Relaxed structures: Fm-3m NiSi2(110) on R3m InGaZnO4(11-20)

7 cells of NiSi2(110) on 3 of InGaZnO4(11-20), with [1-11] along [2-201]; the film is strained by +4.1% and −0.9% in the plane and −1.0% along its normal. The learned potential PET-MAD placed the film on the substrate, for up to three pairs of terminations. DFT then relaxed up to 6 Å on each side of the interface, with the rest of the substrate held and the rest of the film rigid, and the same atoms of each slab alone.

The interface (33 Ga, 33 In, 49 Ni, 132 O, 98 Si and 33 Zn atoms), relaxed in r2SCAN+rVV10:
378
Lattice="-3.822 8.5737 0 -13.3769 -8.5737 0 0 0 43.2" pbc="T T F"
O -15.221 -4.394 6.657
O -9.488 -4.394 6.657
O -15.274 -0.741 6.687
O -9.541 -0.741 6.687
O -3.808 -0.741 6.687
O -7.577 4.18 6.657
O -13.064 -6.434 6.767
O -11.594 -2.841 6.8
O -5.861 -2.841 6.8
O -11.153 2.14 6.767
O -5.42 2.14 6.767
O -3.95 5.733 6.8
In -11.442 -5.138 6.915
Ga -15.481 -2.555 6.929
Ga -9.748 -2.555 6.929
Ga -4.015 -2.555 6.929
In -9.531 3.436 6.915
In -3.798 3.436 6.915
Zn -13.01 -8.293 7.026
Zn -11.1 0.28 7.026
Zn -5.367 0.28 7.026
O -10.463 -6.574 8.328
In -14.308 -5.524 8.328
O -12.35 -0.506 8.296
O -6.617 -0.506 8.296
O -0.884 -0.506 8.296
Zn -14.282 -0.008 8.309
Zn -8.549 -0.008 8.309
Zn -2.816 -0.008 8.309
O -8.553 2 8.328
O -2.82 2 8.328
In -12.398 3.05 8.328
In -6.665 3.05 8.328
Ga -12.453 -2.486 8.409
Ga -6.72 -2.486 8.409
Ga -4.809 6.088 8.409
O -14.339 -2.477 8.472
O -8.607 -2.477 8.472
O -6.696 6.097 8.472
O -12.497 -4.435 8.641
O -10.586 4.138 8.641
O -4.853 4.138 8.641
O -15.241 -0.502 10.021
O -9.508 -0.502 10.021
O -3.775 -0.502 10.021
O -13.399 -6.634 10.058
In -11.465 -5.611 10.084
O -9.589 -4.479 10.051
Ga -15.294 -2.521 10.089
Ga -9.561 -2.521 10.089
O -11.461 -2.397 10.066
O -5.728 -2.397 10.066
Zn -17.178 -0.022 10.078
Zn -11.445 -0.022 10.078
Zn -5.712 -0.022 10.078
O -11.488 1.939 10.058
O -5.755 1.939 10.058
In -9.554 2.963 10.084
In -3.821 2.963 10.084
O -7.678 4.095 10.051
O -1.945 4.095 10.051
Ga -7.65 6.053 10.089
O -3.817 6.177 10.066
O -10.51 -6.6 11.714
In -14.332 -5.541 11.714
O -12.421 -4.467 11.714
O -14.332 -2.5 11.714
Ga -12.421 -2.518 11.714
O -8.599 -2.5 11.714
Ga -6.688 -2.518 11.714
O -12.421 -0.55 11.714
O -0.956 -0.55 11.714
O -6.688 -0.55 11.714
Zn -14.332 0.006 11.714
Zn -8.599 0.006 11.714
Zn -2.866 0.006 11.714
O -8.599 1.974 11.714
O -2.866 1.974 11.714
In -12.421 3.033 11.714
In -6.688 3.033 11.714
O -10.51 4.107 11.714
O -4.777 4.107 11.714
O -6.688 6.074 11.714
Ga -4.777 6.055 11.714
Zn -13.377 -8.567 13.369
O -13.377 -6.6 13.369
In -11.466 -5.541 13.369
O -9.555 -4.467 13.369
Ga -15.288 -2.518 13.369
O -11.466 -2.5 13.369
Ga -9.555 -2.518 13.369
O -5.733 -2.5 13.369
O -15.288 -0.55 13.369
O -9.555 -0.55 13.369
O -3.822 -0.55 13.369
Zn -11.466 0.006 13.369
Zn -5.733 0.006 13.369
O -11.466 1.974 13.369
O -5.733 1.974 13.369
In -9.555 3.033 13.369
In -3.822 3.033 13.369
O -7.644 4.107 13.369
O -1.911 4.107 13.369
Ga -7.644 6.055 13.369
O -3.822 6.074 13.369
O -10.51 -6.6 15.024
In -14.332 -5.541 15.024
O -12.421 -4.467 15.024
O -14.332 -2.5 15.024
Ga -12.421 -2.518 15.024
O -8.599 -2.5 15.024
Ga -6.688 -2.518 15.024
O -12.421 -0.55 15.024
O -0.956 -0.55 15.024
O -6.688 -0.55 15.024
Zn -14.332 0.006 15.024
Zn -8.599 0.006 15.024
Zn -2.866 0.006 15.024
O -8.599 1.974 15.024
O -2.866 1.974 15.024
In -12.421 3.033 15.024
In -6.688 3.033 15.024
O -10.51 4.107 15.024
O -4.777 4.107 15.024
O -6.688 6.074 15.024
Ga -4.777 6.055 15.024
Zn -13.377 -8.567 16.679
O -13.377 -6.6 16.679
In -11.466 -5.541 16.679
O -9.555 -4.467 16.679
Ga -15.288 -2.518 16.679
O -11.466 -2.5 16.679
Ga -9.555 -2.518 16.679
O -5.733 -2.5 16.679
O -15.288 -0.55 16.679
O -9.555 -0.55 16.679
O -3.822 -0.55 16.679
Zn -11.466 0.006 16.679
Zn -5.733 0.006 16.679
O -11.466 1.974 16.679
O -5.733 1.974 16.679
In -9.555 3.033 16.679
In -3.822 3.033 16.679
O -7.644 4.107 16.679
O -1.911 4.107 16.679
Ga -7.644 6.055 16.679
O -3.822 6.074 16.679
O -10.51 -6.6 18.334
In -14.332 -5.541 18.334
O -12.421 -4.467 18.334
O -14.332 -2.5 18.334
Ga -12.421 -2.518 18.334
O -8.599 -2.5 18.334
Ga -6.688 -2.518 18.334
O -12.421 -0.55 18.334
O -0.956 -0.55 18.334
O -6.688 -0.55 18.334
Zn -14.332 0.006 18.334
Zn -8.599 0.006 18.334
Zn -2.866 0.006 18.334
O -8.599 1.974 18.334
O -2.866 1.974 18.334
In -12.421 3.033 18.334
In -6.688 3.033 18.334
O -10.51 4.107 18.334
O -4.777 4.107 18.334
O -6.688 6.074 18.334
Ga -4.777 6.055 18.334
O -13.375 -6.583 19.914
O -5.657 -2.58 19.897
Zn -5.629 0.005 19.908
O -5.708 1.961 19.948
Zn -13.385 -8.54 20.016
In -11.49 -5.519 19.989
O -9.571 -4.441 19.964
Ga -15.299 -2.524 20.004
O -11.475 -2.453 19.989
Ga -9.568 -2.512 19.986
O -15.294 -0.573 19.967
O -9.579 -0.553 19.977
Zn -11.486 0.032 19.995
O -11.479 1.993 19.994
In -9.563 3.073 19.954
In -3.829 3.054 19.968
O -7.587 4.071 20.045
O -1.915 4.093 19.993
Ga -7.587 6.022 20.03
O -3.828 6.006 20.018
O -3.747 -0.587 20.057
O -6.672 -0.616 21.446
Zn -8.453 0.101 21.416
Zn -14.395 0.203 21.529
In -14.367 -5.475 21.646
In -8.621 -5.424 21.648
O -8.563 -2.583 21.621
Ga -6.586 -2.549 21.563
O -12.522 -0.597 21.641
O -2.875 1.937 21.56
O -8.656 2.014 21.59
In -6.689 2.906 21.649
O -10.508 4.11 21.637
O -10.462 -6.444 21.654
O -12.355 -4.358 21.663
O -14.4 -2.715 21.704
Ga -12.423 -2.499 21.662
Zn -2.734 -0.027 21.667
O -4.745 4.043 21.737
O -6.604 6.002 21.684
Ga -4.707 5.985 21.744
O -4.711 7.917 21.676
O -13.127 -6.686 22.651
O -5.295 -2.305 22.878
O -15.359 -0.38 23.045
Zn -5.573 -0.311 23.105
O -5.874 1.613 23.089
O -9.055 -0.319 23.228
O -11.609 1.937 23.172
In -3.974 2.661 23.237
In -9.724 2.874 23.24
Zn -13.396 -8.421 23.288
In -11.557 -5.491 23.328
Ga -9.207 -2.251 23.343
Ga -15.174 -2.149 23.332
O -11.185 -2.365 23.364
Zn -12.072 0.08 23.401
Ga -7.432 5.776 23.368
O -7.725 3.821 23.492
O -3.714 6.044 23.528
O -9.599 -4.435 23.578
O -3.468 -0.178 23.585
O -1.968 3.283 23.812
Si -8.556 -0.016 24.82
Si -11.785 -2.744 24.95
Si -2.804 -0.819 24.982
Si -9.084 -4.068 25.149
Si -4.198 6.742 25.065
Si -1.607 2.557 25.245
Si -7.468 3.718 25.207
Ni -7.718 -2.237 25.346
Ni -6.763 1.536 25.299
Ni -13.107 -4.558 25.419
Si -14.196 -2.499 25.392
Si -13.981 1.142 25.352
Ni -11.99 2.426 25.417
Si -10.435 4.214 25.391
Ni -6.096 5.519 25.36
Si -12.529 -6.796 25.483
Si -6.04 -0.641 25.453
Ni -0.944 0.386 25.495
Si -5.051 3.234 25.451
Ni -12.694 -0.744 25.558
Si -10.763 0.466 25.604
Ni -10.479 -3.446 26.925
Si -14.864 -4.307 27.034
Ni -15.955 -2.222 27.017
Ni -4.301 -0.888 27.039
Si -5.209 1.266 27.048
Si -4.489 5.036 26.999
Si -9.555 -5.64 27.132
Si -6.106 -2.482 27.08
Si -2.501 0.645 27.101
Ni -3.393 2.84 27.099
Ni -8.909 3.968 27.122
Si -14.217 -0.646 27.197
Si -16.872 -0.084 27.244
Si -7.968 1.783 27.174
Si -10.61 2.364 27.219
Si -7.229 5.549 27.245
Si -12.151 -5.004 27.334
Si -8.779 -1.839 27.266
Si -11.349 -1.276 27.266
Ni -11.313 -7.117 27.426
Ni -9.647 0.265 27.57
Si -9.157 -3.704 28.978
Si -11.816 -3.141 28.994
Si -14.657 -2.523 28.995
Si -2.933 -1.229 28.972
Si -5.568 -0.622 29.017
Ni -6.481 1.551 29.026
Si -2.078 2.426 28.986
Ni -12.024 2.752 29.049
Si -4.721 3.079 29.013
Si -7.521 3.657 28.987
Ni -5.734 5.195 29.037
Si -3.923 6.685 28.981
Si -12.768 -6.794 29.115
Ni -13.659 -4.636 29.055
Ni -7.309 -2.214 29.071
Ni -12.845 -1.044 29.069
Si -8.162 -0.061 29.149
Ni -1.142 0.246 29.073
Si -13.714 1.135 29.124
Si -10.216 4.231 29.057
Si -11.158 0.58 29.157
Ni -11.32 -7.09 30.919
Si -9.545 -5.559 30.919
Si -12.275 -4.947 30.919
Si -15.005 -4.334 30.919
Ni -10.501 -3.416 30.919
Si -5.996 -2.497 30.919
Ni -15.96 -2.191 30.919
Si -8.726 -1.885 30.919
Si -11.456 -1.272 30.919
Ni -4.222 -0.966 30.919
Si -14.186 -0.66 30.919
Si -16.916 -0.048 30.919
Ni -9.681 0.259 30.919
Si -2.447 0.565 30.919
Si -5.177 1.177 30.919
Si -7.907 1.79 30.919
Si -10.637 2.402 30.919
Ni -3.403 2.708 30.919
Ni -8.863 3.933 30.919
Si -4.358 4.852 30.919
Si -7.088 5.464 30.919
Si -12.707 -6.776 32.776
Ni -13.641 -4.639 32.785
Si -9.115 -3.726 32.777
Si -11.888 -3.102 32.776
Si -14.575 -2.501 32.777
Ni -7.362 -2.189 32.785
Si -2.836 -1.276 32.777
Ni -12.822 -0.965 32.785
Si -5.609 -0.652 32.776
Si -8.296 -0.052 32.777
Ni -1.083 0.26 32.785
Si -11.069 0.573 32.776
Si -13.756 1.173 32.777
Ni -6.543 1.485 32.785
Si -2.017 2.398 32.777
Ni -12.003 2.71 32.785
Si -4.79 3.022 32.776
Si -7.477 3.623 32.777
Si -10.25 4.247 32.776
Ni -5.724 5.16 32.785
Si -3.971 6.697 32.776
Ni -11.322 -7.087 34.545
Ni -10.503 -3.412 34.545
Ni -15.963 -2.188 34.545
Ni -4.224 -0.963 34.545
Ni -9.684 0.262 34.545
Ni -3.405 2.712 34.545
Ni -8.865 3.937 34.545
Si -9.561 -5.551 34.704
Si -12.264 -4.946 34.704
Si -15.021 -4.327 34.704
Si -5.985 -2.496 34.704
Si -8.742 -1.877 34.704
Si -11.445 -1.272 34.704
Si -14.202 -0.652 34.704
Si -16.905 -0.047 34.704
Si -2.463 0.573 34.704
Si -5.166 1.178 34.704
Si -7.923 1.798 34.704
Si -10.626 2.403 34.704
Si -4.347 4.853 34.704
Si -7.104 5.472 34.704
Ni -13.643 -4.629 36.454
Ni -7.364 -2.179 36.454
Ni -12.824 -0.954 36.454
Ni -1.085 0.27 36.454
Ni -6.545 1.495 36.454
Ni -12.005 2.72 36.454
Ni -5.726 5.17 36.454
Si -12.588 -6.796 36.571
Si -9.238 -3.69 36.573
Si -11.769 -3.122 36.571
Si -14.698 -2.465 36.573
Si -2.959 -1.24 36.573
Si -5.49 -0.672 36.571
Si -8.419 -0.015 36.573
Si -10.95 0.552 36.571
Si -13.879 1.21 36.573
Si -2.14 2.435 36.573
Si -4.671 3.002 36.571
Si -7.6 3.659 36.573
Si -10.131 4.227 36.571
Si -3.852 6.676 36.571

The strained slab of Fm-3m NiSi2(110) alone (49 Ni and 98 Si atoms), relaxed in r2SCAN+rVV10:
147
Lattice="-3.822 8.5737 0 -13.3769 -8.5737 0 0 0 25.6" pbc="T T F"
Si -12.594 -6.803 7.147
Si -9.25 -3.677 7.146
Si -11.774 -3.128 7.147
Si -14.709 -2.452 7.146
Si -2.971 -1.227 7.147
Si -5.496 -0.678 7.147
Si -8.431 -0.003 7.147
Si -10.955 0.547 7.147
Si -13.891 1.223 7.147
Si -2.151 2.448 7.146
Si -4.677 2.996 7.147
Si -7.612 3.673 7.147
Si -10.137 4.22 7.147
Si -3.857 6.671 7.147
Ni -13.651 -4.626 7.246
Ni -7.372 -2.177 7.246
Ni -12.832 -0.952 7.245
Ni -1.094 0.273 7.246
Ni -6.554 1.498 7.246
Ni -12.014 2.722 7.246
Ni -5.734 5.172 7.246
Si -9.562 -5.548 9.003
Si -12.282 -4.933 9.002
Si -15.021 -4.324 9.003
Si -6.003 -2.484 9.002
Si -8.742 -1.874 9.003
Si -11.463 -1.259 9.002
Si -14.202 -0.649 9.003
Si -16.922 -0.034 9.002
Si -2.464 0.576 9.003
Si -5.184 1.191 9.002
Si -7.924 1.801 9.003
Si -10.644 2.415 9.003
Si -4.364 4.865 9.002
Si -7.104 5.475 9.003
Ni -11.331 -7.078 9.159
Ni -10.512 -3.404 9.159
Ni -15.972 -2.179 9.159
Ni -4.233 -0.954 9.159
Ni -9.693 0.271 9.159
Ni -3.414 2.72 9.159
Ni -8.874 3.945 9.159
Si -12.706 -6.769 10.939
Ni -13.651 -4.631 10.928
Si -9.137 -3.716 10.938
Si -11.887 -3.095 10.939
Si -14.597 -2.492 10.938
Ni -7.372 -2.181 10.928
Si -2.858 -1.267 10.938
Ni -12.832 -0.956 10.928
Si -5.608 -0.645 10.939
Si -8.318 -0.042 10.938
Ni -1.093 0.269 10.928
Si -11.068 0.58 10.939
Si -13.778 1.183 10.938
Ni -6.553 1.493 10.928
Si -2.039 2.408 10.938
Ni -12.014 2.718 10.928
Si -4.789 3.029 10.939
Si -7.499 3.633 10.938
Si -10.249 4.254 10.939
Ni -5.734 5.168 10.928
Si -3.97 6.704 10.938
Ni -11.331 -7.082 12.803
Si -9.556 -5.551 12.803
Si -12.286 -4.939 12.803
Si -15.016 -4.326 12.803
Ni -10.512 -3.407 12.803
Si -6.007 -2.489 12.803
Ni -15.972 -2.183 12.803
Si -8.737 -1.877 12.803
Si -11.467 -1.264 12.803
Ni -4.233 -0.958 12.803
Si -14.197 -0.652 12.803
Si -16.927 -0.039 12.803
Ni -9.693 0.267 12.803
Si -2.458 0.573 12.803
Si -5.188 1.186 12.803
Si -7.918 1.798 12.803
Si -10.648 2.41 12.803
Ni -3.414 2.716 12.803
Ni -8.874 3.941 12.803
Si -4.369 4.86 12.803
Si -7.099 5.472 12.803
Si -12.718 -6.768 14.66
Ni -13.652 -4.631 14.669
Si -9.126 -3.718 14.661
Si -11.899 -3.094 14.66
Si -14.586 -2.493 14.661
Ni -7.373 -2.181 14.669
Si -2.848 -1.268 14.661
Ni -12.833 -0.956 14.669
Si -5.62 -0.644 14.66
Si -8.307 -0.044 14.661
Ni -1.094 0.268 14.669
Si -11.08 0.581 14.66
Si -13.767 1.181 14.661
Ni -6.554 1.493 14.669
Si -2.029 2.406 14.661
Ni -12.014 2.718 14.669
Si -4.801 3.03 14.66
Si -7.488 3.631 14.661
Si -10.261 4.255 14.66
Ni -5.735 5.168 14.669
Si -3.982 6.705 14.66
Ni -11.333 -7.079 16.429
Ni -10.514 -3.404 16.429
Ni -15.974 -2.179 16.429
Ni -4.235 -0.954 16.429
Ni -9.695 0.27 16.429
Ni -3.416 2.72 16.429
Ni -8.876 3.945 16.429
Si -9.573 -5.543 16.588
Si -12.275 -4.938 16.588
Si -15.033 -4.318 16.588
Si -5.996 -2.488 16.588
Si -8.754 -1.869 16.588
Si -11.456 -1.263 16.588
Si -14.214 -0.644 16.588
Si -16.916 -0.039 16.588
Si -2.475 0.581 16.588
Si -5.177 1.186 16.588
Si -7.935 1.806 16.588
Si -10.637 2.411 16.588
Si -4.358 4.861 16.588
Si -7.116 5.48 16.588
Ni -13.655 -4.621 18.338
Ni -7.376 -2.171 18.338
Ni -12.836 -0.946 18.338
Ni -1.097 0.279 18.338
Ni -6.557 1.503 18.338
Ni -12.017 2.728 18.338
Ni -5.738 5.178 18.338
Si -12.599 -6.788 18.455
Si -9.249 -3.681 18.457
Si -11.78 -3.114 18.455
Si -14.709 -2.456 18.457
Si -2.97 -1.232 18.457
Si -5.501 -0.664 18.455
Si -8.43 -0.007 18.457
Si -10.961 0.561 18.455
Si -13.89 1.218 18.457
Si -2.151 2.443 18.457
Si -4.682 3.01 18.455
Si -7.611 3.668 18.457
Si -10.142 4.235 18.455
Si -3.863 6.685 18.455
